Relaxed structures from a DFT study of interstitial F at the 90° Shockley partial in Si (Fd-3m)

They can include metastable forms and reference structures, such as a clean host or a free molecule. Learned potentials proposed many of the starting structures, and made any amorphous part.

The defect in the dipole's cell (FSi576, charge -1), relaxed in r2SCAN:
577
Lattice="18.8602 -18.9094 0.0129 21.0645 18.9094 -0.0214 0 0 15.3992" pbc="T T T"
Si 19.653 -16.151 0.021
Si 21.84 -15.348 0.02
Si 15.085 -12.993 0.021
Si 21.744 -12.99 0.015
Si 17.303 -12.2 0.019
Si 23.928 -12.159 0.013
Si 10.554 -9.861 0.018
Si 17.262 -9.837 0.015
Si 23.897 -9.817 0.009
Si 19.485 -9.053 0.013
Si 19.506 -6.695 0.013
Si 26.118 -6.695 0.002
Si 8.265 -5.882 0.01
Si 15.061 -5.9 0.007
Si 21.731 -5.904 0.01
Si 28.331 -5.925 0.022
Si 28.368 -3.577 0.03
Si 15.158 -3.538 0.007
Si 21.825 -3.547 0.011
Si 3.685 -2.758 0.02
Si 17.422 -2.761 0.008
Si 24.057 -2.755 0.003
Si 17.729 -0.416 0.017
Si 1.089 0.395 0.031
Si 19.954 0.396 0.002
Si 20.239 2.742 0.018
Si 34.073 2.706 0.048
Si 7.349 2.792 0.001
Si 13.753 2.889 0.018
Si 29.334 3.444 0.037
Si 15.963 3.599 0.009
Si 22.471 3.55 0.034
Si 36.267 3.554 0.021
Si 29.374 5.836 0.026
Si 16.024 5.936 0.01
Si 22.625 5.905 0.005
Si 18.235 6.707 0.005
Si 24.866 6.688 0.01
Si 31.619 6.652 0.003
Si 11.645 9.065 -0.009
Si 18.254 9.054 0.006
Si 24.902 9.053 0.003
Si 13.852 9.827 0.025
Si 20.462 9.848 0
Si 27.137 9.832 0.014
Si 20.425 12.203 -0.003
Si 27.111 12.206 0
Si 16.021 12.939 -0.01
Si 22.635 12.994 -0.004
Si 22.541 15.353 -0.007
Si 18.106 16.13 -0.009
Si 3.355 -0.399 0.081
Si 7.637 0.429 0.072
Si 13.824 12.161 0.058
Si 30.586 -2.849 0.157
Si 13.355 0.606 0.263
Si 31.133 -0.605 0.665
Si 11.142 0.615 1.256
Si 33.339 -0.604 1.664
Si 11.72 -3.429 1.806
Si 10.586 2.867 1.759
Si 18.432 -12.988 1.941
Si 25.031 -12.957 1.923
Si 13.902 -12.253 1.939
Si 20.637 -12.196 1.938
Si 13.894 -9.863 1.931
Si 20.596 -9.841 1.934
Si 27.187 -9.816 1.907
Si 16.13 -9.064 1.94
Si 29.405 -9.091 1.926
Si 9.434 -9.038 1.944
Si 22.803 -9.04 1.935
Si 29.394 -6.77 1.933
Si 16.159 -6.691 1.942
Si 22.822 -6.69 1.933
Si 9.439 -6.638 1.931
Si 18.4 -5.91 1.938
Si 25.037 -5.906 1.927
Si 11.685 -5.826 1.87
Si 18.501 -3.55 1.941
Si 25.117 -3.554 1.929
Si 4.84 -3.535 1.948
Si 33.742 -2.896 1.929
Si 20.744 -2.752 1.932
Si 14.049 -2.706 1.91
Si 21.031 -0.404 1.915
Si 27.592 -0.424 1.884
Si 23.292 0.395 1.866
Si 37.716 0.4 1.917
Si 16.97 2.749 1.943
Si 23.623 2.738 1.919
Si 4.088 2.761 1.934
Si 32.737 3.389 1.931
Si 19.189 3.546 1.945
Si 25.914 3.499 1.909
Si 6.237 3.61 1.905
Si 12.721 3.728 1.922
Si 32.728 5.802 1.923
Si 19.308 5.899 1.931
Si 25.998 5.871 1.919
Si 12.743 6.036 1.931
Si 14.958 6.738 1.935
Si 21.531 6.699 1.931
Si 8.348 6.77 1.862
Si 28.275 9.031 1.937
Si 14.957 9.067 1.946
Si 21.564 9.058 1.928
Si 17.158 9.846 1.93
Si 23.788 9.848 1.927
Si 17.118 12.189 1.929
Si 23.762 12.212 1.924
Si 19.312 12.986 1.924
Si 25.985 13.008 1.926
Si 19.213 15.337 1.917
Si 21.4 16.141 1.917
Si 21.088 18.499 1.928
Si 16.35 -16.147 1.955
Si 18.546 -15.344 1.951
Si 31.588 -6.007 2.021
Si 27.335 -2.781 1.957
Si 7.064 -2.706 1.957
Si 14.534 -0.382 2.01
Si 4.487 0.413 2.001
Si 16.745 0.397 1.965
Si 30.38 2.647 2.027
Si 28.254 6.636 1.961
Si 31.565 -3.681 2.092
Si 6.8 -0.339 2.107
Si 29.791 0.344 2.317
Si 11.241 -0.345 3.462
Si 34.252 0.336 3.681
Si 9.478 3.685 3.694
Si 26.088 -9.065 3.839
Si 12.777 -9.031 3.846
Si 12.791 -6.636 3.824
Si 24.049 -2.755 3.847
Si 10.661 -2.65 3.753
Si 24.274 -0.404 3.822
Si 36.567 -0.418 3.786
Si 1.111 0.402 3.847
Si 26.488 0.378 3.774
Si 33.989 2.703 3.829
Si 13.692 2.779 3.829
Si 22.529 3.543 3.846
Si 36.216 3.531 3.837
Si 22.641 5.903 3.847
Si 9.457 6.01 3.764
Si 24.883 6.687 3.842
Si 24.921 9.06 3.845
Si 20.418 12.193 3.849
Si 27.154 12.253 3.846
Si 22.625 12.985 3.846
Si 22.524 15.341 3.841
Si 18.106 16.144 3.839
Si 19.667 -16.147 3.871
Si 21.849 -15.341 3.872
Si 15.069 -13.013 3.858
Si 21.742 -12.991 3.863
Si 17.292 -12.215 3.861
Si 23.933 -12.191 3.858
Si 10.552 -9.87 3.862
Si 17.26 -9.851 3.859
Si 23.889 -9.848 3.856
Si 19.483 -9.062 3.858
Si 19.508 -6.704 3.857
Si 26.083 -6.737 3.85
Si 28.299 -6.034 3.854
Si 15.046 -5.875 3.864
Si 21.729 -5.904 3.855
Si 8.326 -5.803 3.863
Si 28.315 -3.725 3.863
Si 21.825 -3.551 3.851
Si 34.813 -3.611 3.881
Si 15.12 -3.501 3.87
Si 8.316 -3.389 3.854
Si 3.661 -2.768 3.864
Si 17.405 -2.748 3.866
Si 3.342 -0.407 3.871
Si 17.722 -0.404 3.923
Si 13.436 0.422 3.9
Si 19.983 0.394 3.873
Si 20.283 2.741 3.855
Si 26.986 2.701 3.871
Si 7.305 2.894 3.857
Si 15.906 3.552 3.859
Si 29.365 5.826 3.913
Si 16.003 5.904 3.86
Si 31.611 6.639 3.853
Si 18.219 6.688 3.854
Si 11.649 6.775 3.852
Si 18.244 9.038 3.851
Si 11.64 9.096 3.859
Si 13.858 9.819 3.879
Si 20.452 9.838 3.852
Si 27.156 9.862 3.853
Si 13.837 12.143 3.911
Si 16.018 12.956 3.863
Si 30.451 -2.864 4.027
Si 29.319 3.431 3.974
Si 7.712 0.603 4.124
Si 29.892 -0.612 4.529
Si 9.916 0.607 5.124
Si 27.675 -0.608 5.516
Si 10.453 2.852 5.627
Si 11.711 -3.438 5.737
Si 33.408 -0.431 5.715
Si 37.701 0.392 5.706
Si 8.363 6.751 5.714
Si 21.107 18.508 5.743
Si 16.318 -16.157 5.78
Si 18.523 -15.356 5.789
Si 18.42 -12.998 5.788
Si 25.029 -12.942 5.796
Si 13.944 -12.208 5.782
Si 20.628 -12.207 5.788
Si 20.585 -9.852 5.785
Si 13.913 -9.834 5.769
Si 27.194 -9.825 5.759
Si 16.146 -9.052 5.781
Si 22.792 -9.057 5.779
Si 29.4 -9.06 5.795
Si 9.434 -9.044 5.787
Si 16.171 -6.688 5.777
Si 22.804 -6.711 5.781
Si 29.39 -6.736 5.803
Si 9.438 -6.646 5.784
Si 31.595 -5.995 5.846
Si 18.41 -5.911 5.78
Si 25.015 -5.938 5.775
Si 11.68 -5.833 5.761
Si 4.825 -3.551 5.78
Si 18.513 -3.556 5.778
Si 25.067 -3.602 5.776
Si 27.278 -2.89 5.767
Si 20.756 -2.754 5.777
Si 33.697 -2.794 5.785
Si 7.034 -2.709 5.77
Si 14.013 -2.7 5.817
Si 21.051 -0.409 5.788
Si 4.327 0.407 5.822
Si 16.585 0.404 5.841
Si 23.279 0.407 5.767
Si 16.962 2.743 5.781
Si 23.606 2.749 5.78
Si 4.092 2.772 5.784
Si 19.192 3.539 5.769
Si 25.874 3.536 5.776
Si 32.861 3.509 5.785
Si 6.247 3.632 5.801
Si 12.667 3.582 5.755
Si 12.711 5.928 5.762
Si 19.308 5.896 5.776
Si 25.984 5.898 5.778
Si 32.789 5.881 5.771
Si 14.924 6.695 5.785
Si 21.535 6.69 5.772
Si 28.234 6.674 5.803
Si 14.94 9.036 5.8
Si 21.565 9.049 5.773
Si 28.267 9.054 5.785
Si 17.149 9.816 5.777
Si 23.789 9.836 5.77
Si 17.121 12.159 5.774
Si 23.758 12.2 5.768
Si 19.307 12.986 5.771
Si 25.978 12.994 5.769
Si 19.216 15.343 5.766
Si 21.405 16.145 5.767
Si 31.567 -3.67 5.901
Si 6.535 -0.374 5.883
Si 14.269 -0.341 5.944
Si 30.633 2.681 5.883
Si 31.22 0.372 6.173
Si 9.822 -0.372 7.31
Si 26.744 0.329 7.529
Si 10.415 -2.68 7.595
Si 24.423 -0.415 7.633
Si 34.519 0.365 7.601
Si 9.474 3.677 7.588
Si 9.448 6 7.641
Si 19.652 -16.151 7.717
Si 21.84 -15.347 7.718
Si 15.082 -12.995 7.71
Si 21.744 -12.99 7.713
Si 17.301 -12.201 7.715
Si 23.928 -12.159 7.712
Si 10.555 -9.861 7.714
Si 17.261 -9.838 7.711
Si 23.897 -9.817 7.707
Si 12.786 -9.051 7.696
Si 19.484 -9.054 7.71
Si 26.105 -9.035 7.685
Si 12.811 -6.669 7.673
Si 19.506 -6.696 7.709
Si 26.117 -6.695 7.699
Si 8.266 -5.881 7.708
Si 15.061 -5.9 7.703
Si 21.73 -5.904 7.706
Si 28.329 -5.925 7.724
Si 28.365 -3.577 7.731
Si 34.803 -3.631 7.686
Si 8.193 -3.507 7.698
Si 15.158 -3.538 7.703
Si 21.825 -3.547 7.705
Si 3.685 -2.758 7.719
Si 17.422 -2.761 7.701
Si 24.057 -2.754 7.697
Si 17.729 -0.416 7.707
Si 36.729 -0.415 7.664
Si 1.089 0.395 7.729
Si 19.955 0.397 7.683
Si 20.25 2.742 7.698
Si 27.028 2.683 7.657
Si 34.057 2.705 7.689
Si 7.35 2.792 7.702
Si 13.753 2.889 7.715
Si 29.337 3.45 7.742
Si 15.963 3.599 7.704
Si 22.486 3.55 7.685
Si 36.255 3.553 7.696
Si 29.375 5.841 7.711
Si 16.024 5.935 7.708
Si 22.629 5.905 7.703
Si 11.653 6.742 7.683
Si 18.236 6.707 7.701
Si 24.87 6.688 7.701
Si 31.619 6.651 7.694
Si 11.645 9.065 7.691
Si 18.254 9.054 7.704
Si 24.903 9.053 7.701
Si 13.851 9.828 7.726
Si 20.462 9.848 7.697
Si 27.137 9.834 7.711
Si 20.426 12.203 7.696
Si 27.112 12.208 7.701
Si 16.019 12.943 7.69
Si 22.635 12.994 7.694
Si 22.541 15.353 7.692
Si 18.104 16.131 7.69
Si 3.355 -0.399 7.78
Si 7.637 0.429 7.772
Si 13.823 12.163 7.759
Si 30.581 -2.845 7.862
Si 13.354 0.606 7.961
Si 31.12 -0.597 8.366
Si 11.143 0.615 8.955
Si 33.332 -0.597 9.364
Si 11.721 -3.428 9.505
Si 23.268 0.378 9.547
Si 10.588 2.867 9.459
Si 25.832 3.517 9.54
Si 16.342 -16.148 9.639
Si 18.54 -15.345 9.643
Si 18.43 -12.989 9.637
Si 25.03 -12.957 9.623
Si 13.915 -12.249 9.635
Si 20.636 -12.197 9.636
Si 13.897 -9.859 9.627
Si 20.595 -9.842 9.632
Si 27.187 -9.815 9.607
Si 16.133 -9.063 9.638
Si 29.405 -9.091 9.626
Si 9.437 -9.037 9.639
Si 22.803 -9.041 9.633
Si 29.394 -6.769 9.633
Si 16.157 -6.69 9.639
Si 22.82 -6.691 9.63
Si 9.439 -6.636 9.629
Si 18.399 -5.912 9.635
Si 25.038 -5.908 9.624
Si 11.686 -5.825 9.568
Si 18.494 -3.552 9.636
Si 25.116 -3.555 9.624
Si 4.84 -3.534 9.649
Si 33.74 -2.89 9.629
Si 20.736 -2.759 9.624
Si 14.051 -2.706 9.607
Si 21.009 -0.41 9.603
Si 27.583 -0.409 9.578
Si 37.716 0.401 9.613
Si 16.973 2.749 9.635
Si 23.556 2.727 9.605
Si 4.085 2.761 9.634
Si 32.813 3.395 9.609
Si 19.194 3.544 9.629
Si 6.236 3.61 9.605
Si 12.723 3.727 9.621
Si 32.743 5.81 9.61
Si 19.306 5.898 9.628
Si 25.989 5.884 9.624
Si 12.743 6.035 9.63
Si 28.257 6.633 9.645
Si 14.959 6.737 9.634
Si 21.528 6.699 9.625
Si 8.348 6.771 9.562
Si 28.275 9.034 9.636
Si 14.958 9.066 9.645
Si 21.563 9.058 9.626
Si 17.158 9.846 9.629
Si 23.787 9.849 9.623
Si 17.119 12.189 9.627
Si 23.761 12.213 9.622
Si 19.312 12.986 9.622
Si 25.985 13.009 9.626
Si 19.214 15.337 9.614
Si 21.4 16.141 9.615
Si 21.088 18.5 9.625
Si 31.588 -6.004 9.722
Si 27.337 -2.777 9.66
Si 7.064 -2.706 9.656
Si 14.535 -0.381 9.706
Si 4.487 0.414 9.7
Si 16.748 0.396 9.659
Si 30.494 2.641 9.669
Si 31.563 -3.677 9.793
Si 6.8 -0.339 9.807
Si 29.789 0.356 10.034
Si 11.243 -0.345 11.162
Si 34.262 0.333 11.38
Si 9.478 3.685 11.394
Si 26.088 -9.064 11.539
Si 12.791 -9.021 11.546
Si 12.795 -6.628 11.523
Si 24.012 -2.814 11.546
Si 10.663 -2.65 11.452
Si 24.167 -0.48 11.517
Si 36.575 -0.419 11.484
Si 26.367 0.239 11.465
Si 1.11 0.403 11.546
Si 34.022 2.701 11.533
Si 13.696 2.778 11.527
Si 22.495 3.546 11.545
Si 36.238 3.533 11.536
Si 22.628 5.905 11.547
Si 9.457 6.01 11.464
Si 24.869 6.694 11.541
Si 18.244 9.036 11.55
Si 24.916 9.066 11.544
Si 20.417 12.193 11.548
Si 27.153 12.252 11.546
Si 22.625 12.985 11.545
Si 22.523 15.341 11.54
Si 18.109 16.143 11.538
Si 19.659 -16.147 11.569
Si 21.844 -15.341 11.57
Si 15.074 -13.011 11.558
Si 21.74 -12.991 11.562
Si 17.296 -12.215 11.561
Si 23.932 -12.191 11.557
Si 17.259 -9.853 11.559
Si 10.567 -9.846 11.562
Si 23.889 -9.848 11.555
Si 19.481 -9.068 11.558
Si 19.498 -6.712 11.556
Si 26.083 -6.736 11.55
Si 28.299 -6.033 11.554
Si 15.05 -5.871 11.563
Si 21.718 -5.923 11.555
Si 8.326 -5.804 11.563
Si 28.316 -3.723 11.565
Si 21.792 -3.577 11.55
Si 34.816 -3.611 11.577
Si 15.12 -3.498 11.569
Si 8.316 -3.389 11.554
Si 3.66 -2.767 11.564
Si 17.405 -2.748 11.565
Si 3.342 -0.406 11.57
Si 17.716 -0.403 11.621
Si 13.439 0.421 11.599
Si 19.977 0.39 11.571
Si 26.45 2.564 11.57
Si 20.259 2.74 11.553
Si 7.305 2.894 11.556
Si 15.913 3.549 11.557
Si 16.003 5.902 11.558
Si 29.399 5.9 11.612
Si 18.218 6.686 11.552
Si 31.662 6.666 11.553
Si 11.65 6.774 11.551
Si 11.64 9.095 11.558
Si 13.859 9.818 11.578
Si 20.452 9.838 11.551
Si 27.155 9.86 11.553
Si 13.839 12.142 11.61
Si 16.019 12.955 11.561
Si 30.45 -2.857 11.73
Si 29.819 3.58 11.686
Si 7.712 0.604 11.824
F 28.232 2.739 11.782
Si 29.879 -0.603 12.239
Si 9.917 0.607 12.823
Si 27.656 -0.602 13.224
Si 10.455 2.852 13.326
Si 11.711 -3.438 13.438
Si 33.427 -0.44 13.414
Si 37.704 0.392 13.406
Si 8.362 6.752 13.414
Si 21.109 18.508 13.443
Si 16.318 -16.157 13.491
Si 18.523 -15.357 13.493
Si 18.42 -12.999 13.491
Si 25.029 -12.942 13.496
Si 13.963 -12.195 13.487
Si 20.628 -12.207 13.489
Si 20.585 -9.852 13.486
Si 13.921 -9.824 13.473
Si 27.194 -9.824 13.459
Si 22.792 -9.059 13.48
Si 29.4 -9.061 13.493
Si 9.434 -9.046 13.491
Si 16.152 -9.047 13.483
Si 16.171 -6.684 13.479
Si 22.802 -6.713 13.483
Si 29.391 -6.737 13.502
Si 9.437 -6.646 13.485
Si 31.597 -5.997 13.543
Si 18.41 -5.912 13.482
Si 25.015 -5.943 13.477
Si 11.681 -5.834 13.462
Si 4.825 -3.551 13.479
Si 18.506 -3.557 13.482
Si 25.062 -3.607 13.481
Si 27.274 -2.891 13.467
Si 20.748 -2.762 13.483
Si 33.704 -2.802 13.485
Si 7.034 -2.709 13.47
Si 14.014 -2.7 13.519
Si 21.027 -0.416 13.497
Si 4.326 0.408 13.522
Si 16.587 0.403 13.546
Si 23.254 0.387 13.48
Si 16.961 2.743 13.485
Si 23.511 2.738 13.504
Si 4.089 2.773 13.483
Si 19.19 3.538 13.479
Si 32.969 3.534 13.522
Si 6.245 3.632 13.5
Si 12.67 3.581 13.454
Si 25.752 3.551 13.55
Si 12.711 5.928 13.462
Si 19.304 5.896 13.477
Si 25.966 5.907 13.472
Si 32.813 5.9 13.486
Si 14.925 6.693 13.484
Si 21.529 6.691 13.475
Si 28.231 6.663 13.519
Si 14.941 9.035 13.499
Si 21.563 9.05 13.473
Si 28.265 9.051 13.485
Si 17.15 9.815 13.476
Si 23.787 9.837 13.472
Si 17.122 12.157 13.472
Si 23.756 12.201 13.468
Si 19.308 12.985 13.471
Si 25.978 12.994 13.469
Si 19.217 15.342 13.466
Si 21.406 16.145 13.467
Si 31.571 -3.672 13.598
Si 6.534 -0.374 13.583
Si 14.269 -0.34 13.646
Si 30.78 2.695 13.669
Si 31.245 0.355 13.869
Si 9.822 -0.372 15.009
Si 26.738 0.33 15.241
Si 10.415 -2.68 15.296
Si 24.42 -0.415 15.343
Si 34.525 0.366 15.305
Si 9.474 3.677 15.285
Si 9.448 6 15.34
Si 12.786 -9.051 15.398
Si 26.105 -9.035 15.386
Si 12.811 -6.669 15.376
Si 34.808 -3.635 15.388
Si 8.192 -3.508 15.398
Si 36.733 -0.416 15.365
Si 27.019 2.683 15.356
Si 11.654 6.741 15.382
